Relaxed structures: Ru3PtGa4

One point defect at a time was put into Ru3PtGa4: Ga vacancy (8-fold site); Ru vacancy (14-fold site); Pt vacancy. The perfect cell has 32 atoms. Its lattice was held, and the atoms relaxed.

A neutral Ga vacancy (8-fold site) in Ru3PtGa4 (R-3m), 32-atom cell, relaxed in r2SCAN:
{"group": "R3m", "cell": {"a": 8.51, "c": 20.929}, "sites": [["Ga", "3a", 0, 0, 0.3728], ["Ga", "3a", 0, 0, 0.6288], ["Ga", "3a", 0, 0, 0.8779], ["Ga", "9b", 0, 0.5, 0.1218], ["Ga", "9b", 0.0078, 0.5039, 0.8762], ["Ga", "9b", 0.1669, 0.3338, 0.9614], ["Ga", "9b", 0.1707, 0.3413, 0.7071], ["Pt", "3a", 0, 0, 0.5017], ["Pt", "9b", 0.168, 0.3361, 0.833], ["Ru", "3a", 0, 0, 0.2498], ["Ru", "3a", 0, 0, 0.7539], ["Ru", "3a", 0, 0, 0.9977], ["Ru", "9b", 0.0023, 0.5012, 0.2467], ["Ru", "9b", 0.1672, 0.3344, 0.0857], ["Ru", "9b", 0.1688, 0.3376, 0.3331]]}

A neutral Ga vacancy (8-fold site) in Ru3PtGa4 (R-3m), 32-atom cell, relaxed in PBEsol:
{"group": "R3m", "cell": {"a": 8.488, "c": 20.86}, "sites": [["Ga", "3a", 0, 0, 0.373], ["Ga", "3a", 0, 0, 0.6285], ["Ga", "3a", 0, 0, 0.8776], ["Ga", "9b", 0.0074, 0.5037, 0.8761], ["Ga", "9b", 0.1667, 0.3334, 0.4554], ["Ga", "9b", 0.1669, 0.3337, 0.9611], ["Ga", "9b", 0.1705, 0.3411, 0.7073], ["Pt", "3a", 0, 0, 0.5017], ["Pt", "9b", 0.1686, 0.3372, 0.8329], ["Ru", "3a", 0, 0, 0.25], ["Ru", "3a", 0, 0, 0.7541], ["Ru", "3a", 0, 0, 0.9979], ["Ru", "9b", 0.0019, 0.5009, 0.2468], ["Ru", "9b", 0.1673, 0.3346, 0.0857], ["Ru", "9b", 0.169, 0.338, 0.3331]]}

A neutral Ru vacancy (14-fold site) in Ru3PtGa4 (R-3m), 32-atom cell, relaxed in r2SCAN:
{"group": "R3m", "cell": {"a": 8.51, "c": 20.929}, "sites": [["Ga", "3a", 0, 0, 0.1221], ["Ga", "3a", 0, 0, 0.3693], ["Ga", "3a", 0, 0, 0.6269], ["Ga", "3a", 0, 0, 0.8779], ["Ga", "9b", 0.0011, 0.5006, 0.1221], ["Ga", "9b", 0.007, 0.5035, 0.8791], ["Ga", "9b", 0.1676, 0.3351, 0.9613], ["Ga", "9b", 0.1676, 0.3353, 0.705], ["Pt", "3a", 0, 0, 0.4999], ["Pt", "9b", 0.1678, 0.3357, 0.834], ["Ru", "3a", 0, 0, 0.7526], ["Ru", "3a", 0, 0, 0.9994], ["Ru", "9b", 0.0012, 0.5006, 0.7536], ["Ru", "9b", 0.1668, 0.3337, 0.5796], ["Ru", "9b", 0.1671, 0.3342, 0.3337]]}

A neutral Ru vacancy (14-fold site) in Ru3PtGa4 (R-3m), 32-atom cell, relaxed in PBEsol:
{"group": "R3m", "cell": {"a": 8.488, "c": 20.86}, "sites": [["Ga", "3a", 0, 0, 0.1224], ["Ga", "3a", 0, 0, 0.3692], ["Ga", "3a", 0, 0, 0.6267], ["Ga", "3a", 0, 0, 0.8777], ["Ga", "9b", 0.0012, 0.5006, 0.1223], ["Ga", "9b", 0.0078, 0.5039, 0.879], ["Ga", "9b", 0.1677, 0.3354, 0.7052], ["Ga", "9b", 0.1679, 0.3357, 0.9611], ["Pt", "3a", 0, 0, 0.4999], ["Pt", "9b", 0.1674, 0.3347, 0.8338], ["Ru", "3a", 0, 0, 0.7523], ["Ru", "3a", 0, 0, 0.9994], ["Ru", "9b", 0.0011, 0.5006, 0.7535], ["Ru", "9b", 0.1668, 0.3335, 0.5798], ["Ru", "9b", 0.1671, 0.3343, 0.3338]]}

A neutral Pt vacancy in Ru3PtGa4 (R-3m), 32-atom cell, relaxed in r2SCAN:
{"group": "R-3m", "cell": {"a": 8.51, "c": 20.929}, "sites": [["Ga", "6c", 0, 0, 0.123], ["Ga", "6c", 0, 0, 0.3737], ["Ga", "18h", 0.0033, 0.5016, 0.3724], ["Ga", "18h", 0.0086, 0.5043, 0.123], ["Pt", "9d", 0, 0.5, 0.5], ["Ru", "3a", 0, 0, 0], ["Ru", "6c", 0, 0, 0.2468], ["Ru", "9e", 0, 0.5, 0], ["Ru", "18h", 0.0016, 0.5008, 0.753]]}

A neutral Pt vacancy in Ru3PtGa4 (R-3m), 32-atom cell, relaxed in PBEsol:
{"group": "R-3m", "cell": {"a": 8.488, "c": 20.86}, "sites": [["Ga", "6c", 0, 0, 0.1232], ["Ga", "6c", 0, 0, 0.3743], ["Ga", "18h", 0.0032, 0.5016, 0.3726], ["Ga", "18h", 0.0101, 0.505, 0.1233], ["Pt", "9d", 0, 0.5, 0.5], ["Ru", "3a", 0, 0, 0], ["Ru", "6c", 0, 0, 0.2468], ["Ru", "9e", 0, 0.5, 0], ["Ru", "18h", 0.0023, 0.5011, 0.7526]]}
